Relaxed structures: P63/mmc Zn(0001) on C2/m Ni3Sn4(100)

14 cells of Zn(0001) on 4 of Ni3Sn4(100), with [11-20] along [001]; the film is strained by +4.6% and −4.0% in the plane and −1.0% along its normal. The learned potential PET-MAD placed the film on the substrate, for up to three pairs of terminations. DFT then relaxed up to 6 Å on each side of the interface, with the rest of the substrate held and the rest of the film rigid, and the same atoms of each slab alone.

The interface (Ni24Sn32Zn70), relaxed in r2SCAN+rVV10:
126
Lattice="0 5.2005 0 -16.1625 0 0 0 0 35.84" pbc="T T F"
Sn -14.145 0.593 6.968
Sn -10.104 0.593 6.968
Sn -6.063 0.593 6.968
Sn -2.023 0.593 6.968
Sn -12.126 3.583 7.903
Sn -8.085 3.583 7.903
Sn -4.044 3.583 7.903
Sn -0.004 3.583 7.903
Ni -12.125 1.033 8.686
Ni -8.085 1.033 8.686
Ni -4.044 1.033 8.686
Ni -0.004 1.033 8.686
Ni -14.143 4.712 9.42
Ni -10.102 4.712 9.42
Ni -6.061 4.712 9.42
Ni -2.021 4.712 9.42
Sn -14.145 2.146 9.867
Sn -10.104 2.146 9.867
Sn -6.064 2.146 9.867
Sn -2.023 2.146 9.867
Sn -12.123 4.986 11.036
Sn -8.082 4.986 11.036
Sn -4.042 4.986 11.036
Sn -0.001 4.986 11.036
Ni -14.143 3.622 11.912
Ni -10.102 3.622 11.912
Ni -6.062 3.622 11.912
Ni -2.021 3.622 11.912
Sn -16.152 2.222 12.745
Sn -4.043 2.232 12.725
Sn -12.121 2.23 12.768
Sn -8.097 2.229 12.752
Sn -14.114 5.149 13.906
Sn -10.136 5.15 13.926
Sn -6.106 5.174 13.867
Sn -2.009 5.164 13.866
Ni -6.059 2.597 14.418
Ni -2.009 2.581 14.429
Ni -14.146 2.569 14.458
Ni -10.111 2.581 14.459
Ni -4.061 1.082 15.134
Ni -16.155 1.063 15.213
Ni -12.124 1.083 15.237
Ni -8.117 1.096 15.204
Sn -4.033 3.736 15.745
Sn -16.153 3.703 15.771
Sn -8.089 3.723 15.796
Sn -12.152 3.673 15.874
Sn -6.054 1.415 16.758
Sn -2.092 1.372 16.752
Sn -14.163 1.315 16.871
Sn -10.098 1.407 16.941
Ni -12.11 0.102 17.766
Ni -7.977 0.106 17.77
Ni -4.102 0.055 17.793
Ni -0.147 0.052 17.789
Zn -10.147 3.899 18.141
Zn -6.184 3.814 18.433
Zn -2.06 3.904 18.521
Zn -15.986 2.639 18.611
Zn -13.724 3.846 18.651
Zn -4.088 2.405 18.809
Zn -8.41 2.201 19.031
Zn -1.806 1.125 19.519
Zn -13.311 1.318 19.53
Zn -6.23 0.987 19.553
Zn -11.047 0.235 19.929
Zn -8.427 4.629 20.006
Zn -15.643 5.091 20.001
Zn -4.045 4.798 20.068
Zn -10.145 2.974 20.836
Zn -14.35 2.974 21.186
Zn -2.716 2.738 21.308
Zn -7.421 2.458 21.525
Zn -5.021 1.2 21.913
Zn -0.396 1.532 21.902
Zn -12.054 1.742 21.901
Zn -2.606 0.112 22.032
Zn -14.233 0.359 22.007
Zn -9.607 0.725 21.999
Zn -12.028 4.275 22.023
Zn -5.024 3.702 22.063
Zn -0.409 4.029 22.085
Zn -7.23 4.989 22.108
Zn -15.752 0.236 24.241
Zn -11.135 0.608 24.241
Zn -6.517 0.979 24.241
Zn -1.899 1.351 24.241
Zn -13.444 1.722 24.241
Zn -8.826 2.094 24.241
Zn -4.208 2.465 24.241
Zn -15.752 2.837 24.241
Zn -11.135 3.208 24.241
Zn -6.517 3.579 24.241
Zn -1.899 3.951 24.241
Zn -13.444 4.322 24.241
Zn -8.826 4.694 24.241
Zn -4.208 5.065 24.241
Zn -14.239 0.365 26.523
Zn -9.622 0.737 26.523
Zn -5.004 1.108 26.523
Zn -0.386 1.48 26.523
Zn -11.931 1.851 26.523
Zn -7.313 2.223 26.523
Zn -2.695 2.594 26.523
Zn -14.239 2.966 26.523
Zn -9.622 3.337 26.523
Zn -5.004 3.708 26.523
Zn -0.386 4.08 26.523
Zn -11.931 4.451 26.523
Zn -7.313 4.823 26.523
Zn -2.695 5.194 26.523
Zn -15.751 0.214 28.891
Zn -11.133 0.586 28.891
Zn -6.515 0.957 28.891
Zn -1.897 1.329 28.891
Zn -13.442 1.7 28.891
Zn -8.824 2.072 28.891
Zn -4.206 2.443 28.891
Zn -15.751 2.814 28.891
Zn -11.133 3.186 28.891
Zn -6.515 3.557 28.891
Zn -1.897 3.929 28.891
Zn -13.442 4.3 28.891
Zn -8.824 4.672 28.891
Zn -4.206 5.043 28.891

The strained slab of P63/mmc Zn(0001) alone (Zn70), relaxed in r2SCAN+rVV10:
70
Lattice="0 5.2005 0 -16.1625 0 0 0 0 22.4" pbc="T T F"
Zn -15.754 0.224 6.509
Zn -11.136 0.596 6.508
Zn -6.519 0.967 6.511
Zn -1.901 1.338 6.507
Zn -13.445 1.71 6.508
Zn -8.827 2.082 6.508
Zn -4.209 2.453 6.507
Zn -15.754 2.824 6.508
Zn -11.136 3.196 6.509
Zn -6.518 3.567 6.508
Zn -1.901 3.939 6.507
Zn -13.445 4.311 6.507
Zn -8.828 4.682 6.507
Zn -4.209 5.053 6.506
Zn -14.236 0.365 8.877
Zn -9.618 0.737 8.877
Zn -4.999 1.109 8.876
Zn -0.382 1.48 8.877
Zn -11.927 1.851 8.877
Zn -7.309 2.224 8.877
Zn -2.691 2.594 8.876
Zn -14.236 2.966 8.877
Zn -9.618 3.337 8.877
Zn -5 3.709 8.878
Zn -0.382 4.08 8.876
Zn -11.927 4.452 8.877
Zn -7.309 4.824 8.877
Zn -2.691 5.194 8.877
Zn -15.757 0.239 11.197
Zn -11.139 0.61 11.197
Zn -6.521 0.982 11.197
Zn -1.903 1.353 11.197
Zn -13.448 1.725 11.197
Zn -8.83 2.096 11.197
Zn -4.212 2.468 11.197
Zn -15.757 2.839 11.197
Zn -11.139 3.211 11.197
Zn -6.521 3.582 11.197
Zn -1.903 3.954 11.197
Zn -13.448 4.325 11.197
Zn -8.83 4.696 11.197
Zn -4.212 5.068 11.197
Zn -14.244 0.368 13.479
Zn -9.626 0.739 13.479
Zn -5.008 1.111 13.479
Zn -0.391 1.482 13.479
Zn -11.935 1.854 13.479
Zn -7.317 2.225 13.479
Zn -2.7 2.597 13.479
Zn -14.244 2.968 13.479
Zn -9.626 3.34 13.479
Zn -5.008 3.711 13.479
Zn -0.391 4.082 13.479
Zn -11.935 4.454 13.479
Zn -7.317 4.825 13.479
Zn -2.7 5.197 13.479
Zn -15.755 0.217 15.846
Zn -11.137 0.588 15.846
Zn -6.52 0.96 15.846
Zn -1.902 1.331 15.846
Zn -13.446 1.703 15.846
Zn -8.829 2.074 15.846
Zn -4.211 2.446 15.846
Zn -15.755 2.817 15.846
Zn -11.137 3.189 15.846
Zn -6.52 3.56 15.846
Zn -1.902 3.932 15.846
Zn -13.446 4.303 15.846
Zn -8.829 4.674 15.846
Zn -4.211 5.046 15.846

The interface (Ni24Sn32Zn70), relaxed in r2SCAN+rVV10:
126
Lattice="0 5.2005 0 -16.1625 0 0 0 0 35.84" pbc="T T F"
Sn -14.144 3.26 6.948
Sn -10.103 3.26 6.948
Sn -6.062 3.26 6.948
Sn -2.022 3.26 6.948
Ni -12.124 2.052 7.864
Ni -8.083 2.052 7.864
Ni -4.043 2.052 7.864
Ni -0.002 2.052 7.864
Sn -14.142 0.588 8.529
Sn -10.102 0.588 8.529
Sn -6.061 0.588 8.529
Sn -2.021 0.588 8.529
Sn -12.123 3.597 9.744
Sn -8.082 3.597 9.744
Sn -4.042 3.597 9.744
Sn -0.001 3.597 9.744
Ni -12.124 0.982 10.289
Ni -8.083 0.982 10.289
Ni -4.043 0.982 10.289
Ni -0.002 0.982 10.289
Ni -14.143 4.711 11.058
Ni -10.102 4.711 11.058
Ni -6.062 4.711 11.058
Ni -2.021 4.711 11.058
Sn -14.145 2.104 11.573
Sn -10.105 2.104 11.573
Sn -6.064 2.104 11.573
Sn -2.023 2.104 11.573
Sn -12.123 4.996 12.722
Sn -8.083 5.007 12.728
Sn -4.043 5.023 12.739
Sn -0.004 5.025 12.731
Ni -14.157 3.629 13.585
Ni -10.101 3.619 13.591
Ni -6.058 3.635 13.605
Ni -2.028 3.647 13.606
Sn -12.133 2.199 14.354
Sn -8.075 2.211 14.383
Sn -4.037 2.226 14.408
Sn -0.028 2.235 14.399
Sn -14.212 5.14 15.625
Sn -10.091 5.164 15.605
Sn -6.049 5.165 15.665
Sn -2.014 5.157 15.684
Ni -14.153 2.549 15.996
Ni -10.106 2.556 16.024
Ni -6.077 2.564 16.03
Ni -2.03 2.579 16.055
Ni -12.13 1.018 16.836
Ni -8.098 1.04 16.916
Ni -16.159 1.052 16.875
Ni -4.045 1.071 16.904
Sn -12.143 3.609 17.295
Sn -8.122 3.641 17.377
Sn -4.053 3.645 17.454
Sn -16.134 3.576 17.552
Zn -14.1 1.582 18.246
Zn -10.154 1.599 18.333
Zn -6.092 1.629 18.309
Zn -1.964 1.596 18.295
Zn -12.106 0.164 19.324
Zn -16.125 0.436 19.321
Zn -8.169 0.479 19.435
Zn -4.013 0.721 19.416
Zn -2.409 3.728 19.79
Zn -14.58 3.649 19.945
Zn -10.007 3.977 19.877
Zn -12.142 2.671 19.973
Zn -7.631 3.026 19.986
Zn -5.157 3.586 19.963
Zn -13.936 1.069 20.787
Zn -1.802 1.125 20.927
Zn -6.118 0.853 20.977
Zn -11.051 0.452 21.782
Zn -3.95 4.84 21.946
Zn -15.784 5.041 21.923
Zn -8.553 1.721 21.97
Zn -3.939 2.183 21.952
Zn -15.633 2.418 22.028
Zn -8.594 4.42 22.003
Zn -10.858 2.963 22.129
Zn -1.692 3.576 22.141
Zn -13.231 4.04 22.075
Zn -6.263 3.299 22.176
Zn -12.413 0.137 24.26
Zn -7.795 0.509 24.26
Zn -3.177 0.88 24.26
Zn -14.722 1.252 24.26
Zn -10.104 1.623 24.26
Zn -5.486 1.995 24.26
Zn -0.868 2.366 24.26
Zn -12.413 2.738 24.26
Zn -7.795 3.109 24.26
Zn -3.177 3.481 24.26
Zn -14.722 3.852 24.26
Zn -10.104 4.223 24.26
Zn -5.486 4.595 24.26
Zn -0.868 4.966 24.26
Zn -10.9 0.267 26.542
Zn -6.282 0.638 26.542
Zn -1.665 1.009 26.542
Zn -13.209 1.381 26.542
Zn -8.591 1.752 26.542
Zn -3.973 2.124 26.542
Zn -15.518 2.495 26.542
Zn -10.9 2.867 26.542
Zn -6.282 3.238 26.542
Zn -1.665 3.61 26.542
Zn -13.209 3.981 26.542
Zn -8.591 4.353 26.542
Zn -3.973 4.724 26.542
Zn -15.518 5.096 26.542
Zn -12.411 0.115 28.91
Zn -7.793 0.487 28.91
Zn -3.176 0.858 28.91
Zn -14.72 1.23 28.91
Zn -10.102 1.601 28.91
Zn -5.484 1.973 28.91
Zn -0.867 2.344 28.91
Zn -12.411 2.716 28.91
Zn -7.793 3.087 28.91
Zn -3.176 3.459 28.91
Zn -14.72 3.83 28.91
Zn -10.102 4.202 28.91
Zn -5.484 4.573 28.91
Zn -0.867 4.944 28.91

The interface (Ni24Sn32Zn70), relaxed in r2SCAN+rVV10:
126
Lattice="0 5.2005 0 -16.1625 0 0 0 0 35.84" pbc="T T F"
Sn -12.124 3.753 6.972
Sn -8.084 3.753 6.972
Sn -4.043 3.753 6.972
Sn -0.003 3.753 6.972
Ni -12.122 1.063 7.756
Ni -8.081 1.063 7.756
Ni -4.041 1.063 7.756
Ni 0 1.063 7.756
Ni -14.144 4.776 8.428
Ni -10.104 4.776 8.428
Ni -6.063 4.776 8.428
Ni -2.022 4.776 8.428
Sn -14.144 2.205 8.724
Sn -10.104 2.205 8.724
Sn -6.063 2.205 8.724
Sn -2.022 2.205 8.724
Sn -12.122 4.99 10.042
Sn -8.082 4.99 10.042
Sn -4.041 4.99 10.042
Sn -0.001 4.99 10.042
Ni -14.142 3.611 10.876
Ni -10.101 3.611 10.876
Ni -6.061 3.611 10.876
Ni -2.02 3.611 10.876
Sn -12.122 2.22 11.684
Sn -8.081 2.22 11.684
Sn -4.041 2.22 11.684
Sn 0 2.22 11.684
Sn -10.118 5.148 12.834
Sn -6.066 5.154 12.844
Sn -14.143 5.141 12.868
Sn -2.01 5.147 12.856
Ni -14.133 2.528 13.392
Ni -10.096 2.546 13.378
Ni -2.019 2.538 13.383
Ni -6.072 2.554 13.382
Ni -16.151 1.061 14.21
Ni -12.136 1.056 14.206
Ni -8.075 1.072 14.195
Ni -4.049 1.063 14.182
Sn -16.149 3.66 14.684
Sn -12.132 3.672 14.717
Sn -8.092 3.711 14.707
Sn -4.039 3.677 14.668
Sn -10.111 1.261 15.722
Sn -2.019 1.343 15.801
Sn -6.074 1.364 15.781
Sn -14.118 1.282 15.881
Ni -16.149 5.161 16.741
Ni -4.06 5.184 16.706
Ni -8.115 0.035 16.866
Ni -12.047 5.15 16.866
Sn -10.019 3.584 17.361
Sn -14.128 3.69 17.43
Sn -6.065 3.814 17.42
Sn -2.03 3.831 17.403
Zn -10.185 0.812 18.513
Zn -5.37 1.163 18.459
Zn -1.079 1.378 18.464
Zn -12.639 1.598 18.864
Zn -7.855 1.592 19.221
Zn -12.22 4.293 19.264
Zn -15.612 4.941 19.299
Zn -8.122 4.265 19.368
Zn -3.785 4.571 19.371
Zn -15.023 2.323 19.811
Zn -3.42 1.874 19.938
Zn -10.33 2.767 20.019
Zn -5.875 3.017 20.026
Zn -1.34 3.304 20.011
Zn -13.691 0.337 21.093
Zn -9.241 0.563 21.323
Zn -2.188 5.1 21.631
Zn -15.903 4.025 21.849
Zn -11.506 4.3 21.807
Zn -6.902 4.604 21.829
Zn -4.604 0.893 22.039
Zn -4.467 3.543 22.007
Zn -16.005 1.343 22.072
Zn -11.478 1.628 22.087
Zn -6.963 1.922 22.062
Zn -13.694 2.839 22.083
Zn -2.187 2.397 22.201
Zn -9.152 3.206 22.166
Zn -15.278 0.034 24.323
Zn -10.66 0.405 24.323
Zn -6.042 0.777 24.323
Zn -1.425 1.148 24.323
Zn -12.969 1.52 24.323
Zn -8.351 1.891 24.323
Zn -3.733 2.263 24.323
Zn -15.278 2.634 24.323
Zn -10.66 3.006 24.323
Zn -6.042 3.377 24.323
Zn -1.425 3.749 24.323
Zn -12.969 4.12 24.323
Zn -8.351 4.492 24.323
Zn -3.733 4.863 24.323
Zn -13.765 0.163 26.605
Zn -9.147 0.534 26.605
Zn -4.529 0.906 26.605
Zn -16.074 1.277 26.605
Zn -11.456 1.649 26.605
Zn -6.838 2.02 26.605
Zn -2.221 2.392 26.605
Zn -13.765 2.763 26.605
Zn -9.147 3.135 26.605
Zn -4.529 3.506 26.605
Zn -16.074 3.878 26.605
Zn -11.456 4.249 26.605
Zn -6.838 4.621 26.605
Zn -2.221 4.992 26.605
Zn -15.276 0.012 28.973
Zn -10.659 0.383 28.973
Zn -6.041 0.755 28.973
Zn -1.423 1.126 28.973
Zn -12.967 1.498 28.973
Zn -8.35 1.869 28.973
Zn -3.732 2.241 28.973
Zn -15.276 2.612 28.973
Zn -10.659 2.984 28.973
Zn -6.041 3.355 28.973
Zn -1.423 3.727 28.973
Zn -12.967 4.098 28.973
Zn -8.35 4.47 28.973
Zn -3.732 4.841 28.973
